Relaxed structures from a DFT study of these cases:
- off-center H on Ir's site in Ir (Fm-3m)
- interstitial H in Ir (Fm-3m)

They can include metastable forms and reference structures, such as a clean host or a free molecule. Learned potentials proposed many of the starting structures, and made any amorphous part.

A periodic cell (1 H and 216 Ir atoms), relaxed in r2SCAN:
217
Lattice="0 11.5368 11.5368 11.5368 0 11.5368 11.5368 11.5368 0" pbc="T T T"
Ir 5.77 5.77 0
Ir 7.691 7.691 0
Ir 9.612 9.612 0
H 1.923 1.923 1.923
Ir 5.772 3.849 1.923
Ir 3.849 5.772 1.923
Ir 7.691 5.768 1.923
Ir 5.768 7.691 1.923
Ir 9.615 7.691 1.923
Ir 7.691 9.615 1.923
Ir 11.534 9.611 1.923
Ir 9.611 11.534 1.923
Ir 5.772 1.923 3.849
Ir 7.693 3.846 3.846
Ir 1.923 5.772 3.849
Ir 5.77 5.77 3.846
Ir 9.614 5.768 3.845
Ir 3.846 7.693 3.846
Ir 7.691 7.691 3.845
Ir 11.536 7.689 3.846
Ir 5.768 9.614 3.845
Ir 9.612 9.612 3.846
Ir 13.46 9.611 3.849
Ir 7.689 11.536 3.846
Ir 9.611 13.46 3.849
Ir 3.853 3.853 3.853
Ir 11.53 11.53 3.853
Ir 13.46 13.46 3.89
Ir 5.77 0 5.77
Ir 3.849 1.923 5.772
Ir 7.691 1.923 5.768
Ir 1.923 3.849 5.772
Ir 5.77 3.846 5.77
Ir 9.614 3.845 5.768
Ir 0 5.77 5.77
Ir 3.846 5.77 5.77
Ir 7.692 5.769 5.769
Ir 11.537 5.768 5.768
Ir 1.923 7.691 5.768
Ir 5.769 7.692 5.769
Ir 9.614 7.691 5.769
Ir 13.46 7.691 5.768
Ir 3.845 9.614 5.768
Ir 7.691 9.614 5.769
Ir 11.536 9.612 5.77
Ir 15.383 9.612 5.77
Ir 5.768 11.537 5.768
Ir 9.612 11.536 5.77
Ir 13.46 11.534 5.772
Ir 7.691 13.46 5.768
Ir 11.534 13.46 5.772
Ir 9.612 15.383 5.77
Ir 7.691 0 7.691
Ir 5.768 1.923 7.691
Ir 9.615 1.923 7.691
Ir 3.846 3.846 7.693
Ir 7.691 3.845 7.691
Ir 11.536 3.846 7.689
Ir 1.923 5.768 7.691
Ir 5.769 5.769 7.692
Ir 9.614 5.769 7.691
Ir 13.46 5.768 7.691
Ir 0 7.691 7.691
Ir 3.845 7.691 7.691
Ir 7.691 7.691 7.691
Ir 11.537 7.691 7.691
Ir 15.382 7.691 7.691
Ir 1.923 9.615 7.691
Ir 5.769 9.614 7.691
Ir 9.614 9.614 7.692
Ir 13.46 9.615 7.691
Ir 17.305 9.614 7.692
Ir 3.846 11.536 7.689
Ir 7.691 11.537 7.691
Ir 11.536 11.536 7.693
Ir 15.383 11.536 7.693
Ir 5.768 13.46 7.691
Ir 9.615 13.46 7.691
Ir 13.46 13.46 7.694
Ir 7.691 15.382 7.691
Ir 11.536 15.383 7.693
Ir 9.614 17.305 7.692
Ir 9.612 0 9.612
Ir 7.691 1.923 9.615
Ir 11.534 1.923 9.611
Ir 5.768 3.845 9.614
Ir 9.612 3.846 9.612
Ir 13.46 3.849 9.611
Ir 3.845 5.768 9.614
Ir 7.691 5.769 9.614
Ir 11.536 5.77 9.612
Ir 15.383 5.77 9.612
Ir 1.923 7.691 9.615
Ir 5.769 7.691 9.614
Ir 9.614 7.692 9.614
Ir 13.46 7.691 9.615
Ir 17.305 7.692 9.614
Ir 0 9.612 9.612
Ir 3.846 9.612 9.612
Ir 7.692 9.614 9.614
Ir 11.537 9.614 9.614
Ir 15.382 9.614 9.614
Ir 19.228 9.614 9.614
Ir 1.923 11.534 9.611
Ir 5.77 11.536 9.612
Ir 9.614 11.537 9.614
Ir 13.46 11.537 9.614
Ir 17.305 11.537 9.614
Ir 3.849 13.46 9.611
Ir 7.691 13.46 9.615
Ir 11.537 13.46 9.614
Ir 15.382 13.46 9.614
Ir 5.77 15.383 9.612
Ir 9.614 15.382 9.614
Ir 13.46 15.382 9.614
Ir 7.692 17.305 9.614
Ir 11.537 17.305 9.614
Ir 9.614 19.228 9.614
Ir 9.611 1.923 11.534
Ir 7.689 3.846 11.536
Ir 11.53 3.853 11.53
Ir 5.768 5.768 11.537
Ir 9.612 5.77 11.536
Ir 13.46 5.772 11.534
Ir 3.846 7.689 11.536
Ir 7.691 7.691 11.537
Ir 11.536 7.693 11.536
Ir 15.383 7.693 11.536
Ir 1.923 9.611 11.534
Ir 5.77 9.612 11.536
Ir 9.614 9.614 11.537
Ir 13.46 9.614 11.537
Ir 17.305 9.614 11.537
Ir 3.853 11.53 11.53
Ir 7.693 11.536 11.536
Ir 11.537 11.537 11.537
Ir 15.382 11.537 11.537
Ir 19.226 11.536 11.536
Ir 5.772 13.46 11.534
Ir 9.614 13.46 11.537
Ir 13.46 13.46 11.537
Ir 17.305 13.46 11.537
Ir 7.693 15.383 11.536
Ir 11.537 15.382 11.537
Ir 15.382 15.382 11.537
Ir 9.614 17.305 11.537
Ir 13.46 17.305 11.537
Ir 11.536 19.226 11.536
Ir 9.611 3.849 13.46
Ir 13.46 3.89 13.46
Ir 7.691 5.768 13.46
Ir 11.534 5.772 13.46
Ir 5.768 7.691 13.46
Ir 9.615 7.691 13.46
Ir 13.46 7.694 13.46
Ir 3.849 9.611 13.46
Ir 7.691 9.615 13.46
Ir 11.537 9.614 13.46
Ir 15.382 9.614 13.46
Ir 5.772 11.534 13.46
Ir 9.614 11.537 13.46
Ir 13.46 11.537 13.46
Ir 17.305 11.537 13.46
Ir 3.89 13.46 13.46
Ir 7.694 13.46 13.46
Ir 11.537 13.46 13.46
Ir 15.382 13.46 13.46
Ir 19.225 13.46 13.46
Ir 23.029 13.46 13.46
Ir 9.614 15.382 13.46
Ir 13.46 15.382 13.46
Ir 17.305 15.382 13.46
Ir 11.537 17.305 13.46
Ir 15.382 17.305 13.46
Ir 13.46 19.225 13.46
Ir 13.46 23.029 13.46
Ir 9.612 5.77 15.383
Ir 7.691 7.691 15.382
Ir 11.536 7.693 15.383
Ir 5.77 9.612 15.383
Ir 9.614 9.614 15.382
Ir 13.46 9.614 15.382
Ir 7.693 11.536 15.383
Ir 11.537 11.537 15.382
Ir 15.382 11.537 15.382
Ir 9.614 13.46 15.382
Ir 13.46 13.46 15.382
Ir 17.305 13.46 15.382
Ir 11.537 15.382 15.382
Ir 15.382 15.382 15.382
Ir 19.226 15.383 15.383
Ir 23.066 15.39 15.39
Ir 13.46 17.305 15.382
Ir 17.305 17.305 15.382
Ir 15.383 19.226 15.383
Ir 15.39 23.066 15.39
Ir 9.614 7.692 17.305
Ir 7.692 9.614 17.305
Ir 11.537 9.614 17.305
Ir 9.614 11.537 17.305
Ir 13.46 11.537 17.305
Ir 11.537 13.46 17.305
Ir 15.382 13.46 17.305
Ir 13.46 15.382 17.305
Ir 17.305 15.382 17.305
Ir 15.382 17.305 17.305
Ir 19.228 17.305 17.305
Ir 17.305 19.228 17.305
Ir 9.614 9.614 19.228
Ir 11.536 11.536 19.226
Ir 13.46 13.46 19.225
Ir 15.383 15.383 19.226
Ir 17.305 17.305 19.228
Ir 19.228 19.228 19.228
Ir 13.46 13.46 23.029
Ir 15.39 15.39 23.066
Ir 23.066 23.066 23.066

A periodic cell (1 H and 216 Ir atoms), relaxed in r2SCAN:
217
Lattice="0 11.5368 11.5368 11.5368 0 11.5368 11.5368 11.5368 0" pbc="T T T"
Ir 3.857 3.857 0.001
Ir 5.769 5.769 -0.001
Ir 7.691 7.691 -0.001
Ir 9.602 9.602 0.001
H 0.961 0.961 0.961
Ir 3.852 1.926 1.926
Ir 5.771 3.847 1.923
Ir 1.926 3.852 1.926
Ir 3.847 5.771 1.923
Ir 7.691 5.769 1.923
Ir 5.769 7.691 1.923
Ir 9.613 7.689 1.923
Ir 7.689 9.613 1.923
Ir 11.534 9.607 1.926
Ir 9.607 11.534 1.926
Ir 5.771 1.923 3.847
Ir 3.846 3.846 3.846
Ir 7.691 3.845 3.845
Ir 1.923 5.771 3.847
Ir 5.769 5.769 3.846
Ir 9.614 5.769 3.845
Ir 3.845 7.691 3.845
Ir 7.691 7.691 3.846
Ir 11.536 7.689 3.847
Ir 5.769 9.614 3.845
Ir 9.613 9.613 3.846
Ir 7.689 11.536 3.847
Ir 3.857 0.001 3.857
Ir 1.926 1.926 3.852
Ir 0.001 3.857 3.857
Ir 13.459 9.602 3.857
Ir 11.534 11.534 3.852
Ir 9.602 13.459 3.857
Ir 5.769 -0.001 5.769
Ir 3.847 1.923 5.771
Ir 7.691 1.923 5.769
Ir 1.923 3.847 5.771
Ir 5.769 3.846 5.769
Ir 9.614 3.845 5.769
Ir -0.001 5.769 5.769
Ir 3.846 5.769 5.769
Ir 7.691 5.768 5.768
Ir 11.537 5.769 5.769
Ir 1.923 7.691 5.769
Ir 5.768 7.691 5.768
Ir 9.613 7.691 5.769
Ir 13.46 7.691 5.769
Ir 3.845 9.614 5.769
Ir 7.691 9.613 5.769
Ir 11.536 9.613 5.771
Ir 15.384 9.612 5.772
Ir 5.769 11.537 5.769
Ir 9.613 11.536 5.771
Ir 13.459 11.537 5.772
Ir 7.691 13.46 5.769
Ir 11.537 13.459 5.772
Ir 9.612 15.384 5.772
Ir 7.691 -0.001 7.691
Ir 5.769 1.923 7.691
Ir 9.613 1.923 7.689
Ir 3.845 3.845 7.691
Ir 7.691 3.846 7.691
Ir 11.536 3.847 7.689
Ir 1.923 5.769 7.691
Ir 5.768 5.768 7.691
Ir 9.613 5.769 7.691
Ir 13.46 5.769 7.691
Ir -0.001 7.691 7.691
Ir 3.846 7.691 7.691
Ir 7.691 7.691 7.691
Ir 11.537 7.691 7.691
Ir 15.382 7.691 7.691
Ir 1.923 9.613 7.689
Ir 5.769 9.613 7.691
Ir 9.614 9.614 7.691
Ir 13.46 9.614 7.692
Ir 17.305 9.614 7.691
Ir 3.847 11.536 7.689
Ir 7.691 11.537 7.691
Ir 11.537 11.537 7.693
Ir 15.382 11.537 7.692
Ir 5.769 13.46 7.691
Ir 9.614 13.46 7.692
Ir 13.46 13.46 7.693
Ir 7.691 15.382 7.691
Ir 11.537 15.382 7.692
Ir 9.614 17.305 7.691
Ir 9.602 0.001 9.602
Ir 7.689 1.923 9.613
Ir 11.534 1.926 9.607
Ir 5.769 3.845 9.614
Ir 9.613 3.846 9.613
Ir 13.459 3.857 9.602
Ir 3.845 5.769 9.614
Ir 7.691 5.769 9.613
Ir 11.536 5.771 9.613
Ir 15.384 5.772 9.612
Ir 1.923 7.689 9.613
Ir 5.769 7.691 9.613
Ir 9.614 7.691 9.614
Ir 13.46 7.692 9.614
Ir 17.305 7.691 9.614
Ir 0.001 9.602 9.602
Ir 3.846 9.613 9.613
Ir 7.691 9.614 9.614
Ir 11.537 9.614 9.614
Ir 15.382 9.614 9.614
Ir 19.225 9.612 9.612
Ir 1.926 11.534 9.607
Ir 5.771 11.536 9.613
Ir 9.614 11.537 9.614
Ir 13.46 11.537 9.614
Ir 17.304 11.537 9.614
Ir 3.857 13.459 9.602
Ir 7.692 13.46 9.614
Ir 11.537 13.46 9.614
Ir 15.382 13.46 9.614
Ir 5.772 15.384 9.612
Ir 9.614 15.382 9.614
Ir 13.46 15.382 9.614
Ir 7.691 17.305 9.614
Ir 11.537 17.304 9.614
Ir 9.612 19.225 9.612
Ir 9.607 1.926 11.534
Ir 7.689 3.847 11.536
Ir 11.534 3.852 11.534
Ir 5.769 5.769 11.537
Ir 9.613 5.771 11.536
Ir 13.459 5.772 11.537
Ir 3.847 7.689 11.536
Ir 7.691 7.691 11.537
Ir 11.537 7.693 11.537
Ir 15.382 7.692 11.537
Ir 1.926 9.607 11.534
Ir 5.771 9.613 11.536
Ir 9.614 9.614 11.537
Ir 13.46 9.614 11.537
Ir 17.304 9.614 11.537
Ir 3.852 11.534 11.534
Ir 7.693 11.537 11.537
Ir 11.537 11.537 11.537
Ir 15.382 11.537 11.537
Ir 19.225 11.537 11.537
Ir 5.772 13.459 11.537
Ir 9.614 13.46 11.537
Ir 13.459 13.459 11.537
Ir 17.304 13.46 11.537
Ir 7.692 15.382 11.537
Ir 11.537 15.382 11.537
Ir 15.382 15.382 11.537
Ir 9.614 17.304 11.537
Ir 13.46 17.304 11.537
Ir 11.537 19.225 11.537
Ir 9.602 3.857 13.459
Ir 7.691 5.769 13.46
Ir 11.537 5.772 13.459
Ir 5.769 7.691 13.46
Ir 9.614 7.692 13.46
Ir 13.46 7.693 13.46
Ir 3.857 9.602 13.459
Ir 7.692 9.614 13.46
Ir 11.537 9.614 13.46
Ir 15.382 9.614 13.46
Ir 5.772 11.537 13.459
Ir 9.614 11.537 13.46
Ir 13.459 11.537 13.459
Ir 17.304 11.537 13.46
Ir 7.693 13.46 13.46
Ir 11.537 13.459 13.459
Ir 15.382 13.46 13.46
Ir 19.225 13.459 13.459
Ir 23.015 13.518 13.518
Ir 9.614 15.382 13.46
Ir 13.46 15.382 13.46
Ir 17.304 15.382 13.46
Ir 11.537 17.304 13.46
Ir 15.382 17.304 13.46
Ir 13.459 19.225 13.459
Ir 13.518 23.015 13.518
Ir 9.612 5.772 15.384
Ir 7.691 7.691 15.382
Ir 11.537 7.692 15.382
Ir 5.772 9.612 15.384
Ir 9.614 9.614 15.382
Ir 13.46 9.614 15.382
Ir 7.692 11.537 15.382
Ir 11.537 11.537 15.382
Ir 15.382 11.537 15.382
Ir 9.614 13.46 15.382
Ir 13.46 13.46 15.382
Ir 17.304 13.46 15.382
Ir 11.537 15.382 15.382
Ir 15.382 15.382 15.382
Ir 19.225 15.384 15.384
Ir 13.46 17.304 15.382
Ir 17.305 17.305 15.382
Ir 15.384 19.225 15.384
Ir 9.614 7.691 17.305
Ir 7.691 9.614 17.305
Ir 11.537 9.614 17.304
Ir 9.614 11.537 17.304
Ir 13.46 11.537 17.304
Ir 11.537 13.46 17.304
Ir 15.382 13.46 17.304
Ir 13.46 15.382 17.304
Ir 17.305 15.382 17.305
Ir 15.382 17.305 17.305
Ir 19.227 17.306 17.306
Ir 17.306 19.227 17.306
Ir 9.612 9.612 19.225
Ir 11.537 11.537 19.225
Ir 13.459 13.459 19.225
Ir 15.384 15.384 19.225
Ir 17.306 17.306 19.227
Ir 19.227 19.227 19.227
Ir 13.518 13.518 23.015
Ir 23.015 23.015 23.015

A periodic cell (1 H and 215 Ir atoms), relaxed in r2SCAN:
216
Lattice="0 11.5368 11.5368 11.5368 0 11.5368 11.5368 11.5368 0" pbc="T T T"
Ir 3.852 3.852 0.001
Ir 5.773 5.773 0.001
Ir 7.694 7.694 0
Ir 9.643 9.643 0
H 0.732 0.732 0.732
Ir 3.841 1.922 1.922
Ir 1.922 3.841 1.922
Ir 5.769 3.845 1.923
Ir 3.845 5.769 1.923
Ir 7.69 5.766 1.924
Ir 5.766 7.69 1.924
Ir 9.613 7.695 1.922
Ir 7.695 9.613 1.922
Ir 1.922 1.922 3.841
Ir 5.769 1.923 3.845
Ir 3.841 3.841 3.841
Ir 7.69 3.846 3.846
Ir 1.923 5.769 3.845
Ir 5.768 5.768 3.846
Ir 9.613 5.767 3.846
Ir 3.846 7.69 3.846
Ir 7.693 7.693 3.842
Ir 11.537 7.69 3.845
Ir 5.767 9.613 3.846
Ir 9.611 9.611 3.841
Ir 7.69 11.537 3.845
Ir 11.53 11.53 3.826
Ir 3.852 0.001 3.852
Ir 0.001 3.852 3.852
Ir 5.773 0.001 5.773
Ir 3.845 1.923 5.769
Ir 7.69 1.924 5.766
Ir 1.923 3.845 5.769
Ir 5.768 3.846 5.768
Ir 9.613 3.846 5.767
Ir 0.001 5.773 5.773
Ir 3.846 5.768 5.768
Ir 7.69 5.768 5.768
Ir 11.538 5.769 5.769
Ir 1.924 7.69 5.766
Ir 5.768 7.69 5.768
Ir 9.612 7.69 5.77
Ir 13.461 7.692 5.769
Ir 3.846 9.613 5.767
Ir 7.69 9.612 5.77
Ir 11.536 9.614 5.764
Ir 15.384 9.613 5.771
Ir 5.769 11.538 5.769
Ir 9.614 11.536 5.764
Ir 13.459 11.537 5.764
Ir 7.692 13.461 5.769
Ir 11.537 13.459 5.764
Ir 9.613 15.384 5.771
Ir 7.694 0 7.694
Ir 5.766 1.924 7.69
Ir 9.613 1.922 7.695
Ir 3.846 3.846 7.69
Ir 7.693 3.842 7.693
Ir 11.537 3.845 7.69
Ir 1.924 5.766 7.69
Ir 5.768 5.768 7.69
Ir 9.612 5.77 7.69
Ir 13.461 5.769 7.692
Ir 0 7.694 7.694
Ir 3.842 7.693 7.693
Ir 7.69 7.69 7.69
Ir 11.537 7.693 7.693
Ir 15.383 7.691 7.691
Ir 1.922 9.613 7.695
Ir 5.77 9.612 7.69
Ir 9.614 9.614 7.69
Ir 13.459 9.614 7.691
Ir 17.304 9.613 7.691
Ir 3.845 11.537 7.69
Ir 7.693 11.537 7.693
Ir 11.537 11.537 7.69
Ir 15.381 11.537 7.693
Ir 5.769 13.461 7.692
Ir 9.614 13.459 7.691
Ir 13.459 13.459 7.691
Ir 7.691 15.383 7.691
Ir 11.537 15.381 7.693
Ir 9.613 17.304 7.691
Ir 9.643 0 9.643
Ir 7.695 1.922 9.613
Ir 5.767 3.846 9.613
Ir 9.611 3.841 9.611
Ir 3.846 5.767 9.613
Ir 7.69 5.77 9.612
Ir 11.536 5.764 9.614
Ir 15.384 5.771 9.613
Ir 1.922 7.695 9.613
Ir 5.77 7.69 9.612
Ir 9.614 7.69 9.614
Ir 13.459 7.691 9.614
Ir 17.304 7.691 9.613
Ir 0 9.643 9.643
Ir 3.841 9.611 9.611
Ir 7.69 9.614 9.614
Ir 11.537 9.614 9.614
Ir 15.383 9.615 9.615
Ir 5.764 11.536 9.614
Ir 9.614 11.537 9.614
Ir 13.46 11.537 9.614
Ir 17.31 11.537 9.614
Ir 7.691 13.459 9.614
Ir 11.537 13.46 9.614
Ir 15.383 13.459 9.615
Ir 5.771 15.384 9.613
Ir 9.615 15.383 9.615
Ir 13.459 15.383 9.615
Ir 7.691 17.304 9.613
Ir 11.537 17.31 9.614
Ir 7.69 3.845 11.537
Ir 11.53 3.826 11.53
Ir 5.769 5.769 11.538
Ir 9.614 5.764 11.536
Ir 13.459 5.764 11.537
Ir 3.845 7.69 11.537
Ir 7.693 7.693 11.537
Ir 11.537 7.69 11.537
Ir 15.381 7.693 11.537
Ir 5.764 9.614 11.536
Ir 9.614 9.614 11.537
Ir 13.46 9.614 11.537
Ir 17.31 9.614 11.537
Ir 3.826 11.53 11.53
Ir 7.69 11.537 11.537
Ir 11.537 11.537 11.537
Ir 15.384 11.537 11.537
Ir 19.254 11.535 11.535
Ir 21.164 13.438 11.53
Ir 5.764 13.459 11.537
Ir 9.614 13.46 11.537
Ir 13.46 13.46 11.537
Ir 17.309 13.459 11.537
Ir 7.693 15.381 11.537
Ir 11.537 15.384 11.537
Ir 15.381 15.381 11.537
Ir 9.614 17.31 11.537
Ir 13.459 17.309 11.537
Ir 11.535 19.254 11.535
Ir 13.438 21.164 11.53
Ir 21.164 11.53 13.438
Ir 23.04 13.449 13.449
Ir 11.53 21.164 13.438
Ir 13.449 23.04 13.449
Ir 7.692 5.769 13.461
Ir 11.537 5.764 13.459
Ir 5.769 7.692 13.461
Ir 9.614 7.691 13.459
Ir 13.459 7.691 13.459
Ir 7.691 9.614 13.459
Ir 11.537 9.614 13.46
Ir 15.383 9.615 13.459
Ir 5.764 11.537 13.459
Ir 9.614 11.537 13.46
Ir 13.46 11.537 13.46
Ir 17.309 11.537 13.459
Ir 7.691 13.459 13.459
Ir 11.537 13.46 13.46
Ir 15.383 13.459 13.459
Ir 19.232 13.46 13.46
Ir 9.615 15.383 13.459
Ir 13.459 15.383 13.459
Ir 17.304 15.383 13.461
Ir 21.151 15.379 13.459
Ir 11.537 17.309 13.459
Ir 15.383 17.304 13.461
Ir 13.46 19.232 13.46
Ir 15.379 21.151 13.459
Ir 9.613 5.771 15.384
Ir 7.691 7.691 15.383
Ir 11.537 7.693 15.381
Ir 5.771 9.613 15.384
Ir 9.615 9.615 15.383
Ir 13.459 9.615 15.383
Ir 7.693 11.537 15.381
Ir 11.537 11.537 15.384
Ir 15.381 11.537 15.381
Ir 9.615 13.459 15.383
Ir 13.459 13.459 15.383
Ir 17.304 13.461 15.383
Ir 21.151 13.459 15.379
Ir 11.537 15.381 15.381
Ir 15.383 15.383 15.383
Ir 19.23 15.38 15.38
Ir 13.461 17.304 15.383
Ir 17.305 17.305 15.383
Ir 15.38 19.23 15.38
Ir 13.459 21.151 15.379
Ir 9.613 7.691 17.304
Ir 7.691 9.613 17.304
Ir 11.537 9.614 17.31
Ir 9.614 11.537 17.31
Ir 13.459 11.537 17.309
Ir 11.537 13.459 17.309
Ir 15.383 13.461 17.304
Ir 13.461 15.383 17.304
Ir 17.305 15.383 17.305
Ir 15.383 17.305 17.305
Ir 19.228 17.306 17.306
Ir 17.306 19.228 17.306
Ir 13.46 13.46 19.232
Ir 15.38 15.38 19.23
Ir 17.306 17.306 19.228
Ir 19.232 19.232 19.232
Ir 21.151 21.151 19.234
Ir 11.535 11.535 19.254
Ir 13.438 11.53 21.164
Ir 11.53 13.438 21.164
Ir 15.379 13.459 21.151
Ir 13.459 15.379 21.151
Ir 21.151 19.234 21.151
Ir 19.234 21.151 21.151
Ir 13.449 13.449 23.04
